Relaxed crystal structures

Nb2F5 (Im-3m), relaxed in r2SCAN:
{"group": "Im-3m", "cell": {"a": 8.202}, "sites": [["Nb", "12e", 0.2404, 0, 0], ["F", "6b", 0, 0.5, 0.5], ["F", "24h", 0, 0.2515, 0.2515]]}

BaNbF7 (Pa-3), relaxed in r2SCAN:
{"group": "Pa-3", "cell": {"a": 9.903}, "sites": [["Ba", "4a", 0, 0, 0], ["Ba", "4b", 0.5, 0.5, 0.5], ["Nb", "8c", 0.2769, 0.2769, 0.2769], ["F", "8c", 0.1647, 0.1647, 0.1647], ["F", "24d", 0.4, 0.1357, 0.2257], ["F", "24d", 0.3833, 0.2443, 0.4476]]}

Na3Li3Nb2F12 (Ia-3d), relaxed in r2SCAN:
{"group": "Ia-3d", "cell": {"a": 12.573}, "sites": [["Nb", "16a", 0, 0, 0], ["Na", "24c", 0.125, 0, 0.25], ["Li", "24d", 0.375, 0, 0.25], ["F", "96h", -0.0292, 0.057, 0.1531]]}

PbNbF7 (Pa-3), relaxed in r2SCAN:
{"group": "Pa-3", "cell": {"a": 9.678}, "sites": [["Pb", "4a", 0, 0, 0], ["Pb", "4b", 0.5, 0.5, 0.5], ["Nb", "8c", 0.2746, 0.2746, 0.2746], ["F", "8c", 0.1599, 0.1599, 0.1599], ["F", "24d", 0.4018, 0.1342, 0.2178], ["F", "24d", 0.3882, 0.2406, 0.4475]]}

Rb2NaNbF6 (I4/mmm), relaxed in r2SCAN:
{"group": "I4/mmm", "cell": {"a": 6.072, "c": 8.789}, "sites": [["Nb", "2a", 0, 0, 0], ["Na", "2b", 0, 0, 0.5], ["Rb", "4d", 0, 0.5, 0.25], ["F", "4e", 0, 0, 0.244], ["F", "8h", 0.2393, 0.2393, 0]]}

Cs2KNbF6 (I4/mmm), relaxed in r2SCAN:
{"group": "I4/mmm", "cell": {"a": 6.505, "c": 9.386}, "sites": [["Nb", "2a", 0, 0, 0], ["K", "2b", 0, 0, 0.5], ["Cs", "4d", 0, 0.5, 0.25], ["F", "4e", 0, 0, 0.2288], ["F", "8h", 0.2238, 0.2238, 0]]}

K2NaNbF6 (I4/m), relaxed in r2SCAN:
{"group": "I4/m", "cell": {"a": 5.899, "c": 8.803}, "sites": [["Nb", "2a", 0, 0, 0], ["Na", "2b", 0, 0, 0.5], ["K", "4d", 0, 0.5, 0.25], ["F", "4e", 0, 0, 0.244], ["F", "8h", 0.2972, 0.181, 0]]}

Rb2NaNbF6 (P21/c), relaxed in r2SCAN:
{"group": "P2_1/n", "cell": {"a": 6.148, "b": 6.131, "c": 8.597, "beta": 88.75}, "sites": [["Nb", "2a", 0, 0, 0], ["Na", "2d", 0, 0, 0.5], ["Rb", "4e", 0.5004, 0.9959, 0.2501], ["F", "4e", 0.0068, -0.0097, 0.2393], ["F", "4e", 0.7535, 0.2436, -0.0067], ["F", "4e", 0.2372, 0.2376, 0.9984]]}
